Relaxed structures from a DFT study of these cases:
- interstitial C in CoSi (P213)
- a neutral Co vacancy in CoSi (P213)
- C trapped at a vacancy of Co in CoSi (P213)
- a neutral Si vacancy in CoSi (P213)
- C trapped at a vacancy of Si in CoSi (P213)
- C migration by the interstitial mechanism in CoSi (P213)

They can include metastable forms, forms that only their symmetry keeps from distorting, and reference structures, such as a clean host or a free molecule. Many lattices were held, and may come from another functional. Learned potentials proposed many of the starting structures, and made any amorphous part.

A perfect crystal (CoSi), loosely relaxed in r2SCAN+rVV10 with the lattice free:
{"group": "P2_13", "cell": {"a": 4.377}, "sites": [["Co", "4a", 0.1458, 0.1458, 0.1458], ["Si", "4a", 0.1563, 0.3437, 0.6563]]}

A supercell (1 C, 64 Co and 64 Si atoms), relaxed in r2SCAN:
129
Lattice="8.7669 0 8.7669 0 8.7669 8.7669 0 -8.7669 8.7669" pbc="T T T"
Co 1.546 -0.653 2.828
Si 0.631 1.445 2.88
Co 0.647 -3.745 5.026
Co 0.631 0.621 5.035
Si 1.508 -1.511 5.068
Si 1.477 2.857 5.055
Co 3.751 -1.544 5.923
Si 2.875 0.667 5.899
Co 1.547 -5.021 7.204
Si 0.676 -2.873 7.247
Co 1.545 -0.639 7.215
Co 5.944 -0.643 7.212
Co 1.552 3.74 7.206
Si 0.684 1.51 7.256
Si 5.078 1.497 7.275
Si 0.694 5.883 7.253
Co 2.831 -2.797 8.055
Si 3.705 -0.668 8.065
Co 2.831 1.555 8.124
Si 3.692 3.706 8.099
Co 0.628 -8.146 9.4
Si 1.442 -5.912 9.396
Co 0.626 -3.726 9.413
Co 5.033 -3.735 9.387
Si 1.492 -1.473 9.438
Si 5.9 -1.506 9.446
Co 5.024 0.638 9.405
Co 0.637 0.656 9.4
Si 1.508 2.881 9.448
Co 0.645 5.023 9.403
Si 1.508 7.251 9.448
Si 5.874 2.876 9.452
Si 2.815 -3.549 10.104
Co 8.128 -1.556 10.317
Co 3.761 -1.52 10.304
Si 2.874 0.693 10.267
Si 7.245 0.668 10.265
Co 3.737 2.832 10.318
Si 2.875 5.072 10.273
Co 3.704 -5.886 10.352
Co 1.31 -5.15 11.555
Co 6.011 -5.051 11.613
C 2.992 -4.478 11.6
Si 0.646 -2.853 11.645
Co 1.547 -0.632 11.588
Co 5.935 -0.64 11.598
Si 0.692 1.505 11.643
Si 5.06 1.505 11.642
Co 1.558 3.742 11.598
Co 5.915 3.743 11.6
Si 0.689 5.886 11.641
Si 5.06 5.892 11.642
Si 5.103 -2.875 11.652
Co 2.816 -7.266 12.517
Co 2.855 -2.771 12.533
Co 7.237 -2.83 12.517
Si 3.706 -0.663 12.459
Si 8.077 -0.695 12.469
Co 2.833 1.549 12.51
Co 7.188 1.53 12.513
Si 3.696 3.698 12.465
Si 8.01 3.688 12.491
Co 2.832 5.935 12.506
Si 3.704 8.074 12.465
Si 4.031 -5.352 12.677
Co 5.038 -8.124 13.798
Co 0.644 -3.749 13.768
Co 5.085 -3.724 13.839
Si 1.508 -1.504 13.836
Si 5.901 -1.497 13.84
Co 0.652 0.632 13.793
Co 5.022 0.639 13.797
Si 1.518 2.874 13.834
Si 5.879 2.871 13.841
Co 5.024 5.022 13.787
Si 5.892 7.263 13.833
Si 6 -5.917 13.925
Si 2.881 5.067 14.641
Co 3.743 -5.958 14.747
Co 8.158 -5.94 14.717
Si 2.891 -3.699 14.656
Si 7.28 -3.69 14.672
Co 3.758 -1.548 14.707
Co 8.127 -1.544 14.706
Si 2.883 0.684 14.662
Si 7.254 0.684 14.664
Co 3.74 2.831 14.703
Co 8.112 2.83 14.71
Si 7.261 5.065 14.656
Co 5.945 -5.021 16.007
Si 5.076 -2.87 16.043
Co 1.559 -0.644 15.981
Co 5.93 -0.633 15.993
Si 0.691 1.491 16.025
Si 5.066 1.511 16.03
Co 5.932 3.743 15.985
Si 5.082 5.893 16.009
Si 8.08 -5.067 16.85
Si 8.077 -0.676 16.847
Si 3.692 3.709 16.84
Si 8.084 3.698 16.848
Si 8.087 8.069 16.843
Co 7.217 -7.221 16.898
Co 2.835 -2.832 16.888
Co 7.226 -2.828 16.904
Si 3.699 -0.68 16.852
Co 2.833 1.561 16.906
Co 7.209 1.555 16.896
Co 7.223 5.932 16.887
Co 5.019 -3.735 18.178
Si 5.883 -1.5 18.216
Co 5.013 0.663 18.185
Si 5.898 2.887 18.222
Si 7.244 -3.698 19.047
Si 2.864 0.683 19.043
Si 7.266 0.689 19.038
Si 7.271 5.071 19.035
Co 8.079 -5.957 19.059
Co 3.741 -1.548 19.081
Co 8.111 -1.538 19.073
Co 8.136 2.829 19.082
Co 5.938 -0.646 20.362
Si 5.098 1.47 20.383
Si 8.086 -0.687 21.229
Si 8.117 3.691 21.236
Co 7.201 -2.829 21.279
Co 7.239 1.538 21.282
Si 7.282 0.667 23.43
Co 8.135 -1.564 23.464

A supercell (1 C, 64 Co and 64 Si atoms), relaxed in r2SCAN:
129
Lattice="8.7669 0 8.7669 0 8.7669 8.7669 0 -8.7669 8.7669" pbc="T T T"
Co 1.506 -0.642 2.832
Si 0.651 1.52 2.901
Co 0.646 -3.748 5.019
Co 0.627 0.635 5.036
Si 1.477 -1.524 5.077
Si 1.486 2.898 5.09
Co 3.744 -1.547 5.944
Si 2.864 0.709 5.924
Co 1.556 -5.029 7.211
Co 1.553 -0.643 7.214
Co 5.936 -0.641 7.22
Co 1.549 3.751 7.224
Si 0.696 -2.881 7.253
Si 0.683 1.511 7.263
Si 5.071 1.511 7.276
Si 0.682 5.893 7.263
Co 2.837 -2.831 8.119
Si 3.7 -0.683 8.088
Co 2.832 1.555 8.133
Si 3.698 3.697 8.083
Co 0.631 -8.127 9.412
Si 1.498 -5.86 9.434
Co 0.643 -3.737 9.401
Co 5.025 -3.739 9.406
Si 1.515 -1.508 9.447
Co 0.654 0.638 9.399
Co 5.024 0.641 9.41
Co 0.64 5.023 9.407
Si 1.498 7.26 9.445
Si 5.889 -1.505 9.453
Si 1.506 2.877 9.452
Si 5.896 2.869 9.451
Co 3.744 -5.888 10.316
Si 2.872 -3.682 10.272
Co 8.123 -1.552 10.317
Co 3.743 -1.548 10.318
Si 2.88 0.685 10.275
Si 7.254 0.684 10.276
Co 3.746 2.829 10.317
Si 2.871 5.034 10.267
Co 1.539 -5.01 11.594
Co 5.93 -5.014 11.598
Si 0.686 -2.875 11.644
Si 5.067 -2.87 11.642
Co 1.555 -0.641 11.596
Co 5.932 -0.64 11.6
Si 0.692 1.506 11.643
Si 5.067 1.504 11.643
Co 1.55 3.738 11.603
Co 5.943 3.73 11.597
Si 5.072 5.832 11.643
Si 0.682 5.883 11.639
Si 3.675 -5.034 12.479
Co 2.829 -2.825 12.511
Co 7.214 -2.839 12.505
Si 3.699 -0.683 12.462
Si 8.066 -0.686 12.47
Co 2.835 1.549 12.507
Co 7.209 1.552 12.513
Si 3.699 3.692 12.464
Si 8.079 3.701 12.47
Co 2.843 5.944 12.496
Co 2.77 -7.153 12.572
Si 3.573 8.098 12.583
Co 5.026 -8.127 13.836
Co 0.633 -3.734 13.793
Co 5.027 -3.744 13.79
Si 1.507 -1.506 13.836
Si 5.891 -1.512 13.827
Co 0.646 0.644 13.793
Co 5.025 0.638 13.787
Si 1.51 2.874 13.832
Si 5.89 2.878 13.835
Co 5.022 5.02 13.794
Si 5.891 7.254 13.844
Si 5.908 -5.881 13.865
Si 7.265 -3.706 14.646
Co 3.748 -5.922 14.715
Co 8.131 -5.939 14.696
Si 2.872 -3.695 14.659
Co 3.745 -1.559 14.688
Co 8.121 -1.558 14.699
Si 2.878 0.685 14.65
Si 7.259 0.686 14.656
Co 3.74 2.834 14.696
Co 8.118 2.835 14.71
Si 2.878 5.068 14.653
Si 7.258 5.071 14.66
Co 5.942 -5.026 15.988
Si 5.071 -2.889 16.015
Co 1.548 -0.638 15.979
Co 5.945 -0.647 15.967
Si 0.69 1.506 16.027
Si 5.075 1.513 15.993
Co 5.935 3.744 15.982
Si 5.072 5.89 16.03
Si 8.09 -5.079 16.844
Si 3.7 -0.688 16.79
Si 8.094 -0.687 16.837
Si 3.703 3.702 16.842
Si 8.079 8.079 16.849
Co 7.223 -7.221 16.895
Co 7.246 -2.862 16.863
Co 2.83 -2.83 16.9
Co 2.846 1.541 16.902
Co 7.209 1.554 16.895
Si 8.08 3.702 16.851
Co 7.213 5.938 16.896
Si 5.959 -1.575 18.149
Co 5.079 0.594 18.131
Co 5.031 -3.758 18.165
Si 5.897 2.886 18.218
Si 7.273 -3.71 19.038
Co 3.79 -1.594 19.03
Si 7.319 0.684 19.037
Si 7.261 5.071 19.037
Co 8.128 -5.936 19.082
Co 8.142 -1.561 19.078
Si 2.759 0.811 19.056
Co 8.131 2.836 19.087
C 4.36 0.024 19.749
Co 5.978 -0.696 20.319
Si 5.053 1.625 20.536
Si 8.116 -0.691 21.238
Si 8.083 3.694 21.232
Co 7.214 -2.826 21.279
Co 7.207 1.538 21.266
Si 7.267 0.681 23.427
Co 8.127 -1.551 23.469

A supercell (63 Co and 64 Si atoms), relaxed in r2SCAN:
127
Lattice="8.7669 0 8.7669 0 8.7669 8.7669 0 -8.7669 8.7669" pbc="T T T"
Si 0.723 1.466 2.843
Co 0.645 -3.744 5.024
Co 0.64 0.606 4.975
Si 1.507 -1.5 5.084
Si 1.504 2.873 5.065
Co 3.745 -1.549 5.935
Si 2.871 0.675 5.875
Co 1.555 -5.022 7.215
Co 1.547 -0.631 7.219
Co 5.938 -0.638 7.213
Co 1.552 3.747 7.213
Si 0.686 -2.875 7.26
Si 0.687 1.511 7.263
Si 5.071 1.507 7.258
Si 0.689 5.901 7.269
Co 2.831 -2.828 8.128
Si 3.698 -0.681 8.078
Co 2.831 1.556 8.123
Si 3.698 3.701 8.079
Co 0.652 -8.146 9.429
Co 0.639 -3.742 9.406
Co 5.02 -3.745 9.405
Si 5.887 -1.504 9.449
Co 0.64 0.642 9.406
Co 5.027 0.64 9.404
Co 0.642 5.024 9.405
Si 1.511 -5.884 9.455
Si 1.506 -1.505 9.455
Si 1.51 2.881 9.453
Si 5.892 2.88 9.453
Si 1.54 7.299 9.493
Co 3.737 -5.951 10.329
Si 2.879 -3.698 10.273
Co 3.744 -1.55 10.317
Si 2.879 0.688 10.271
Si 7.276 0.68 10.284
Co 3.747 2.836 10.319
Si 2.866 5.085 10.279
Co 8.176 -1.551 10.353
Co 1.558 -5.019 11.599
Co 5.936 -5.022 11.595
Si 0.685 -2.876 11.646
Si 5.066 -2.88 11.642
Co 1.553 -0.638 11.598
Co 5.931 -0.644 11.59
Si 0.686 1.505 11.644
Si 5.072 1.507 11.64
Co 1.56 3.74 11.604
Co 5.938 3.747 11.598
Si 0.691 5.875 11.643
Si 5.064 5.895 11.646
Si 3.658 8.116 12.427
Co 2.813 -7.236 12.498
Si 3.699 -5.068 12.464
Co 2.83 -2.831 12.511
Co 7.214 -2.831 12.505
Si 3.696 -0.684 12.464
Si 8.067 -0.684 12.459
Co 2.833 1.553 12.51
Co 7.215 1.554 12.508
Si 3.702 3.696 12.464
Si 8.091 3.691 12.461
Co 2.797 5.985 12.51
Co 5.022 -8.127 13.782
Si 5.889 -5.89 13.834
Co 0.639 -3.744 13.793
Co 5.024 -3.744 13.79
Si 1.504 -1.506 13.836
Si 5.89 -1.505 13.834
Co 0.639 0.64 13.79
Co 5.023 0.64 13.787
Si 1.509 2.875 13.839
Si 5.891 2.878 13.835
Co 5.011 5.026 13.783
Si 5.882 7.265 13.826
Co 3.741 -5.944 14.694
Co 8.128 -5.934 14.703
Si 2.877 -3.697 14.656
Si 7.262 -3.696 14.656
Co 3.745 -1.552 14.701
Co 8.127 -1.546 14.703
Si 2.877 0.688 14.657
Si 7.26 0.689 14.658
Co 3.746 2.83 14.704
Co 8.135 2.821 14.7
Si 2.88 5.069 14.657
Si 7.261 5.07 14.656
Co 5.936 -5.022 15.982
Si 5.068 -2.874 16.028
Co 1.552 -0.633 15.978
Co 5.936 -0.636 15.981
Si 0.686 1.508 16.028
Si 5.063 1.506 16.035
Co 5.939 3.748 15.979
Si 5.069 5.892 16.027
Si 8.084 -5.069 16.849
Si 3.696 -0.68 16.843
Si 8.083 3.7 16.849
Co 7.223 -7.217 16.904
Co 2.831 -2.823 16.895
Co 7.214 -2.83 16.893
Si 8.078 -0.682 16.851
Co 2.821 1.547 16.91
Co 7.213 1.555 16.897
Si 3.697 3.691 16.854
Co 7.217 5.944 16.906
Si 8.086 8.08 16.853
Co 5.014 -3.735 18.177
Si 5.89 -1.505 18.219
Co 5.007 0.63 18.18
Si 5.882 2.872 18.22
Si 7.26 -3.697 19.04
Si 7.26 0.686 19.038
Si 7.26 5.069 19.038
Co 8.135 -5.935 19.086
Co 8.127 -1.552 19.087
Co 3.722 -1.538 19.105
Si 2.817 0.626 19.1
Co 8.13 2.831 19.086
Co 5.939 -0.639 20.36
Si 5.074 1.505 20.406
Si 8.082 -0.687 21.232
Si 8.083 3.699 21.231
Co 7.213 -2.834 21.279
Co 7.216 1.554 21.278
Si 7.261 0.686 23.424
Co 8.124 -1.552 23.471

A supercell (1 C, 63 Co and 64 Si atoms), relaxed in r2SCAN:
128
Lattice="8.7669 0 8.7669 0 8.7669 8.7669 0 -8.7669 8.7669" pbc="T T T"
Si 0.681 1.444 2.803
C 1.454 -0.124 3.78
Co 0.655 -3.719 5.004
Si 1.543 -1.514 5.104
Si 1.5 2.942 5.099
Co 0.596 0.809 5.176
Co 3.724 -1.547 5.917
Si 2.895 0.709 5.981
Co 1.547 -5.016 7.203
Co 1.553 -0.634 7.24
Co 5.922 -0.639 7.202
Co 1.554 3.771 7.242
Si 0.68 -2.867 7.265
Si 5.074 1.513 7.262
Si 0.681 1.553 7.34
Si 0.685 5.911 7.269
Co 2.831 -2.836 8.128
Si 3.703 -0.694 8.095
Si 3.705 3.709 8.086
Co 2.847 1.563 8.159
Co 0.647 -8.136 9.386
Si 1.507 -5.881 9.438
Co 0.638 -3.743 9.407
Co 5.011 -3.748 9.408
Co 0.636 0.64 9.428
Co 5.034 0.635 9.41
Si 5.894 2.879 9.45
Co 0.636 5.022 9.399
Si 1.505 -1.511 9.46
Si 5.886 -1.509 9.453
Si 1.509 2.882 9.467
Si 1.538 7.297 9.483
Co 3.719 -5.971 10.338
Si 2.873 -3.706 10.279
Co 3.743 -1.557 10.322
Co 8.169 -1.568 10.322
Si 2.885 0.682 10.287
Si 7.28 0.669 10.269
Co 3.755 2.83 10.322
Si 2.872 5.073 10.274
Co 1.548 -5.038 11.602
Co 5.924 -5.025 11.604
Si 0.684 -2.88 11.641
Si 5.075 -2.875 11.646
Co 1.552 -0.644 11.601
Co 5.946 -0.645 11.595
Si 5.086 1.499 11.642
Co 1.558 3.713 11.605
Co 5.949 3.73 11.602
Si 0.705 5.831 11.605
Si 5.064 5.879 11.641
Si 0.68 1.5 11.65
Si 8.15 -0.654 12.437
Si 3.571 8.06 12.432
Co 2.718 -7.3 12.531
Si 3.685 -5.076 12.47
Co 2.831 -2.832 12.51
Co 7.244 -2.801 12.498
Si 3.704 -0.688 12.464
Co 2.837 1.542 12.512
Co 7.267 1.536 12.495
Si 3.716 3.672 12.465
Si 8.092 3.695 12.467
Co 2.841 5.872 12.491
Co 4.977 -8.143 13.769
Si 5.877 -5.892 13.832
Co 0.632 -3.724 13.791
Co 5.028 -3.738 13.786
Si 1.503 -1.504 13.831
Si 5.904 -1.495 13.83
Co 0.632 0.637 13.787
Co 5.032 0.647 13.787
Si 1.507 2.874 13.832
Si 5.898 2.874 13.834
Co 5.021 5.017 13.79
Si 5.872 7.264 13.818
Si 7.268 -3.68 14.647
Si 2.879 0.683 14.649
Co 3.736 -5.924 14.698
Co 8.124 -5.925 14.69
Si 2.879 -3.686 14.662
Co 3.751 -1.552 14.693
Co 8.155 -1.517 14.672
Si 7.224 0.715 14.683
Co 3.748 2.823 14.702
Co 8.101 2.852 14.735
Si 2.888 5.05 14.655
Si 7.251 5.08 14.656
Co 5.941 -5.02 15.977
Si 5.074 -2.872 16.024
Co 1.554 -0.634 15.966
Co 5.943 -0.639 15.983
Si 0.682 1.512 16.005
Si 5.063 1.509 16.037
Co 5.931 3.75 15.986
Si 5.059 5.891 16.023
Si 8.084 -5.064 16.839
Si 3.702 -0.682 16.83
Si 8.086 -0.677 16.85
Si 8.078 8.075 16.841
Co 7.221 -7.215 16.892
Co 2.836 -2.818 16.896
Co 7.22 -2.825 16.887
Co 2.821 1.553 16.885
Co 7.197 1.565 16.924
Si 3.693 3.693 16.85
Si 8.065 3.711 16.867
Co 7.202 5.944 16.901
Co 5.024 -3.732 18.174
Si 5.892 -1.506 18.222
Co 5.007 0.628 18.176
Si 5.867 2.873 18.234
Si 7.259 -3.698 19.038
Si 2.825 0.624 19.019
Si 7.246 5.068 19.038
Co 8.129 -5.928 19.067
Co 8.124 -1.554 19.089
Co 3.715 -1.536 19.105
Si 7.252 0.684 19.051
Co 8.12 2.832 19.096
Co 5.927 -0.64 20.363
Si 5.044 1.49 20.416
Si 8.073 -0.688 21.231
Si 8.077 3.7 21.233
Co 7.208 -2.833 21.273
Co 7.199 1.55 21.283
Si 7.249 0.686 23.417
Co 8.116 -1.549 23.465

A supercell (1 C, 63 Co and 64 Si atoms), relaxed in r2SCAN:
128
Lattice="8.7669 0 8.7669 0 8.7669 8.7669 0 -8.7669 8.7669" pbc="T T T"
Si 0.64 1.585 2.923
Co 0.639 -3.753 5.037
Co 0.62 0.6 5.005
Si 1.491 -1.515 5.097
Si 1.505 2.876 5.079
Co 3.742 -1.551 5.936
Si 2.873 0.67 5.906
Co 1.548 -5.023 7.215
Co 1.542 -0.64 7.228
Co 5.936 -0.639 7.219
Co 1.552 3.74 7.215
Si 0.685 5.881 7.245
Si 0.679 -2.876 7.263
Si 0.687 1.507 7.267
Si 5.071 1.508 7.266
Co 2.831 -2.819 8.118
Si 3.697 -0.68 8.085
Co 2.833 1.55 8.126
Si 3.7 3.693 8.079
Co 0.58 -8.149 9.448
Co 0.638 -3.733 9.406
Co 5.027 -3.732 9.402
Co 0.642 0.642 9.411
Co 5.024 0.641 9.408
Co 0.64 5.022 9.408
Si 1.461 7.216 9.374
Si 1.489 -5.877 9.452
Si 1.503 -1.504 9.457
Si 5.883 -1.505 9.452
Si 1.512 2.874 9.453
Si 5.884 2.88 9.45
Co 3.811 -5.926 10.277
Si 2.875 -3.688 10.263
Co 3.739 -1.549 10.317
Si 2.876 0.684 10.275
Si 7.244 0.682 10.289
Co 3.742 2.833 10.318
Si 2.861 5.053 10.277
Co 8.145 -1.572 10.359
Co 1.566 -5.025 11.594
Co 5.936 -5.023 11.603
Si 0.685 -2.875 11.64
Si 5.06 -2.882 11.643
Co 1.55 -0.642 11.601
Co 5.922 -0.65 11.598
Si 0.688 1.502 11.647
Si 5.066 1.506 11.638
Co 1.552 3.731 11.608
Co 5.932 3.744 11.598
Si 5.068 5.88 11.645
Si 0.677 5.862 11.659
Si 3.701 -5.08 12.465
Co 2.83 -2.839 12.506
Co 7.206 -2.845 12.511
Si 3.693 -0.689 12.463
Si 8.053 -0.7 12.473
Co 2.833 1.548 12.508
Co 7.214 1.551 12.509
Si 3.699 3.692 12.463
Si 8.072 3.714 12.465
Co 2.791 5.954 12.531
Si 3.776 8.036 12.51
Co 2.809 -7.256 12.57
Co 5.04 -8.118 13.808
Si 5.895 -5.889 13.838
Co 0.643 -3.746 13.786
Co 5.023 -3.748 13.789
Si 1.51 -1.507 13.834
Si 5.887 -1.513 13.834
Co 0.644 0.638 13.798
Co 5.032 0.639 13.778
Si 1.507 2.869 13.841
Si 5.896 2.886 13.821
Co 5.016 5.026 13.786
Si 5.905 7.261 13.845
Si 2.887 0.684 14.647
Co 3.744 -5.943 14.699
Co 8.128 -5.935 14.707
Si 2.881 -3.704 14.652
Si 7.257 -3.702 14.661
Co 3.744 -1.553 14.692
Co 8.113 -1.553 14.711
Si 7.26 0.682 14.66
Co 3.749 2.836 14.691
Co 8.132 2.825 14.7
Si 2.874 5.065 14.657
Si 7.266 5.075 14.651
Co 5.933 -5.026 15.984
Si 5.069 -2.879 16.023
Co 1.557 -0.625 15.984
Co 5.936 -0.644 15.981
Si 0.685 1.509 16.039
Si 5.117 1.525 15.967
Co 5.952 3.76 15.965
Si 5.077 5.905 16.022
Si 8.079 -5.064 16.848
Si 3.698 -0.702 16.835
Si 8.097 3.704 16.84
Si 3.717 3.758 16.801
Si 8.072 8.081 16.849
Co 7.217 -7.214 16.902
Co 2.84 -2.849 16.877
Co 7.21 -2.831 16.894
Si 8.076 -0.684 16.857
Co 2.874 1.619 16.884
Co 7.226 1.557 16.89
Co 7.217 5.94 16.901
Co 5.033 0.682 18.106
Co 5.015 -3.741 18.173
Si 5.879 -1.507 18.216
Si 5.95 2.925 18.201
C 3.305 1.113 18.613
Si 7.254 -3.693 19.036
Si 7.27 0.695 19.042
Si 7.257 5.069 19.044
Co 8.109 -5.919 19.077
Co 3.703 -1.611 19.108
Co 8.119 -1.548 19.087
Co 8.139 2.841 19.087
Si 2.287 0.096 19.63
Co 5.933 -0.635 20.351
Si 5.082 1.507 20.428
Si 8.083 -0.681 21.232
Si 8.083 3.695 21.239
Co 7.212 -2.827 21.274
Co 7.225 1.552 21.279
Si 7.265 0.689 23.43
Co 8.132 -1.548 23.472

A supercell (64 Co and 63 Si atoms), relaxed in r2SCAN:
127
Lattice="8.7669 0 8.7669 0 8.7669 8.7669 0 -8.7669 8.7669" pbc="T T T"
Co 1.563 -0.694 2.824
Co 0.639 -3.744 5.021
Si 1.466 2.82 4.987
Si 1.501 -1.487 5.056
Co 0.632 0.628 5.079
Co 3.747 -1.557 5.94
Si 2.863 0.69 5.871
Co 1.555 -5.027 7.22
Co 1.56 -0.647 7.219
Co 5.938 -0.639 7.211
Co 1.55 3.729 7.181
Si 0.686 5.877 7.249
Si 0.687 -2.882 7.262
Si 0.681 1.499 7.254
Si 5.07 1.503 7.266
Co 2.829 -2.828 8.131
Si 3.702 -0.683 8.08
Co 2.828 1.552 8.127
Si 3.692 3.695 8.073
Co 0.616 -8.15 9.356
Co 0.636 -3.752 9.407
Co 5.025 -3.741 9.405
Co 0.633 0.639 9.404
Co 5.028 0.635 9.41
Si 1.504 2.876 9.443
Co 0.636 5.012 9.393
Si 1.47 -5.947 9.523
Si 1.504 -1.506 9.453
Si 5.903 -1.494 9.456
Si 5.894 2.874 9.456
Si 1.506 7.264 9.454
Co 3.741 -5.929 10.325
Si 2.884 -3.689 10.27
Co 8.133 -1.55 10.312
Co 3.751 -1.549 10.32
Si 2.878 0.686 10.27
Si 7.331 0.721 10.33
Co 3.743 2.83 10.318
Si 2.874 5.066 10.27
Co 1.573 -4.972 11.576
Co 5.945 -5.01 11.596
Si 0.683 -2.874 11.646
Si 5.08 -2.866 11.645
Co 1.553 -0.635 11.594
Co 5.944 -0.629 11.594
Si 0.682 1.508 11.642
Si 5.065 1.504 11.643
Co 1.551 3.746 11.593
Co 5.94 3.744 11.597
Si 0.691 5.896 11.641
Si 5.072 5.888 11.647
Si 8.137 -0.602 12.426
Si 8.136 3.627 12.431
Co 2.885 -7.208 12.522
Si 3.693 -5.072 12.466
Co 2.836 -2.817 12.521
Co 7.229 -2.797 12.509
Si 3.7 -0.682 12.463
Co 2.825 1.556 12.512
Co 7.163 1.575 12.532
Si 3.696 3.697 12.463
Co 2.837 5.933 12.52
Si 3.679 8.095 12.46
Co 5.026 -8.136 13.797
Si 5.891 -5.887 13.834
Co 0.635 -3.754 13.779
Co 5.027 -3.74 13.782
Si 1.504 -1.509 13.832
Si 5.903 -1.494 13.835
Co 0.634 0.638 13.785
Co 5.007 0.63 13.796
Si 1.504 2.88 13.838
Si 5.879 2.88 13.843
Co 5.018 5.02 13.789
Si 5.887 7.256 13.833
Si 2.876 -3.712 14.645
Si 7.262 5.054 14.645
Co 3.759 -5.943 14.705
Co 8.128 -5.935 14.703
Si 7.262 -3.689 14.652
Co 3.75 -1.559 14.709
Co 8.133 -1.554 14.718
Si 2.873 0.687 14.66
Si 7.262 0.685 14.652
Co 3.739 2.83 14.711
Co 8.119 2.826 14.701
Si 2.873 5.07 14.661
Co 5.942 -5.019 15.977
Si 5.068 -2.878 16.028
Co 1.561 -0.646 15.967
Co 5.931 -0.632 15.987
Si 0.686 1.506 16.024
Si 5.056 1.505 16.04
Co 5.931 3.745 15.985
Si 5.069 5.888 16.029
Si 8.08 3.693 16.84
Si 8.077 8.073 16.839
Co 7.214 -7.213 16.901
Si 8.083 -5.072 16.854
Co 2.823 -2.837 16.89
Co 7.21 -2.827 16.901
Si 3.685 -0.685 16.862
Si 8.077 -0.683 16.851
Co 2.819 1.556 16.904
Co 7.2 1.554 16.905
Si 3.685 3.695 16.863
Co 7.212 5.933 16.891
Co 5.018 -3.751 18.169
Si 5.88 -1.501 18.221
Co 4.988 0.641 18.188
Si 5.881 2.877 18.224
Si 7.262 -3.704 19.043
Si 7.25 0.686 19.041
Si 7.265 5.077 19.04
Co 8.117 -5.926 19.076
Co 3.745 -1.568 19.093
Co 8.125 -1.553 19.087
Si 2.794 0.724 19.097
Co 8.127 2.831 19.087
Co 5.935 -0.638 20.365
Si 5.061 1.508 20.418
Si 8.078 -0.688 21.231
Si 8.082 3.707 21.23
Co 7.217 -2.837 21.283
Co 7.211 1.557 21.277
Si 7.261 0.686 23.423
Co 8.127 -1.561 23.465

A supercell (1 C, 64 Co and 63 Si atoms), relaxed in r2SCAN:
128
Lattice="8.7669 0 8.7669 0 8.7669 8.7669 0 -8.7669 8.7669" pbc="T T T"
Co 1.493 -0.497 2.824
C 0.807 1.389 3
Co 0.629 0.702 4.889
Co 0.635 -3.733 5.021
Si 1.49 -1.477 5.052
Si 1.506 2.926 5.077
Co 3.73 -1.535 5.925
Si 2.857 0.705 5.867
Co 1.554 -5.016 7.217
Co 1.539 -0.614 7.193
Co 5.931 -0.627 7.209
Co 1.556 3.757 7.225
Si 0.682 -2.872 7.265
Si 0.683 1.52 7.254
Si 5.069 1.513 7.262
Si 0.687 5.904 7.269
Co 2.822 -2.819 8.126
Si 3.689 -0.673 8.073
Co 2.826 1.56 8.123
Si 3.706 3.7 8.09
Co 0.642 -8.153 9.361
Co 0.625 -3.768 9.419
Co 5.016 -3.741 9.403
Si 5.881 -1.503 9.45
Co 0.638 0.646 9.403
Co 5.022 0.641 9.407
Co 0.637 5.034 9.412
Si 1.537 -5.9 9.461
Si 1.502 -1.501 9.451
Si 1.505 2.885 9.455
Si 5.907 2.859 9.482
Si 1.508 7.274 9.462
Co 3.743 -5.94 10.323
Si 2.878 -3.688 10.274
Co 3.737 -1.547 10.314
Co 8.129 -1.547 10.331
Si 2.875 0.691 10.272
Si 7.265 0.658 10.291
Co 3.743 2.836 10.326
Si 2.879 5.075 10.277
Co 1.58 -4.97 11.605
Co 5.928 -5.021 11.599
Si 5.058 -2.878 11.649
Co 1.548 -0.632 11.597
Co 5.913 -0.649 11.598
Si 0.682 1.513 11.644
Si 5.067 1.504 11.647
Co 5.963 3.739 11.587
Co 1.55 3.754 11.6
Si 0.675 5.903 11.646
Si 5.067 5.893 11.644
Si 0.684 -2.872 11.653
Co 2.693 -7.201 12.454
Si 3.687 -5.071 12.47
Co 2.834 -2.817 12.524
Co 7.205 -2.834 12.518
Si 3.691 -0.681 12.466
Si 8.036 -0.686 12.468
Co 2.827 1.56 12.51
Co 7.165 1.553 12.543
Si 3.696 3.706 12.464
Si 8.095 3.697 12.499
Co 2.809 5.965 12.501
Si 3.672 8.105 12.452
Co 4.997 -8.111 13.771
Si 5.887 -5.886 13.841
Co 5.022 -3.75 13.8
Co 0.636 -3.718 13.806
Si 1.504 -1.496 13.838
Si 5.883 -1.509 13.841
Co 0.635 0.647 13.79
Co 5.013 0.633 13.796
Si 1.504 2.886 13.837
Si 5.883 2.884 13.84
Co 5.014 5.031 13.784
Si 5.878 7.273 13.83
Si 7.266 0.687 14.65
Co 3.736 -5.935 14.701
Co 8.126 -5.936 14.705
Si 2.879 -3.687 14.667
Si 7.262 -3.7 14.668
Co 3.748 -1.553 14.71
Co 8.13 -1.544 14.698
Si 2.876 0.692 14.653
Co 3.742 2.843 14.699
Co 8.135 2.834 14.705
Si 2.868 5.084 14.651
Si 7.255 5.081 14.661
Co 5.95 -5.03 16.001
Si 5.077 -2.882 16.039
Co 1.562 -0.639 15.975
Co 5.946 -0.643 15.985
Si 0.691 1.511 16.029
Si 5.073 1.508 16.021
Co 5.936 3.755 15.979
Si 5.06 5.902 16.022
Si 3.705 -0.684 16.845
Si 8.082 -0.684 16.849
Si 3.699 3.708 16.843
Si 8.079 8.084 16.846
Co 7.223 -7.197 16.926
Si 8.103 -5.091 16.869
Co 2.838 -2.827 16.908
Co 7.226 -2.843 16.912
Co 2.844 1.559 16.875
Co 7.217 1.558 16.89
Si 8.08 3.709 16.852
Co 7.208 5.946 16.898
Co 5.038 -3.755 18.188
Si 5.895 -1.511 18.224
Co 5.029 0.639 18.168
Si 5.89 2.882 18.215
Si 2.881 0.689 18.998
Si 7.26 0.69 19.039
Si 7.253 5.072 19.042
Si 7.286 -3.712 19.065
Co 3.739 -1.541 19.093
Co 8.131 -1.548 19.088
Co 8.125 2.837 19.087
Co 8.369 -6.173 19.331
Co 5.928 -0.631 20.364
Si 5.058 1.512 20.404
Si 8.077 -0.679 21.233
Si 8.077 3.702 21.234
Co 7.212 -2.827 21.283
Co 7.208 1.557 21.278
Si 7.256 0.693 23.425
Co 8.119 -1.542 23.471
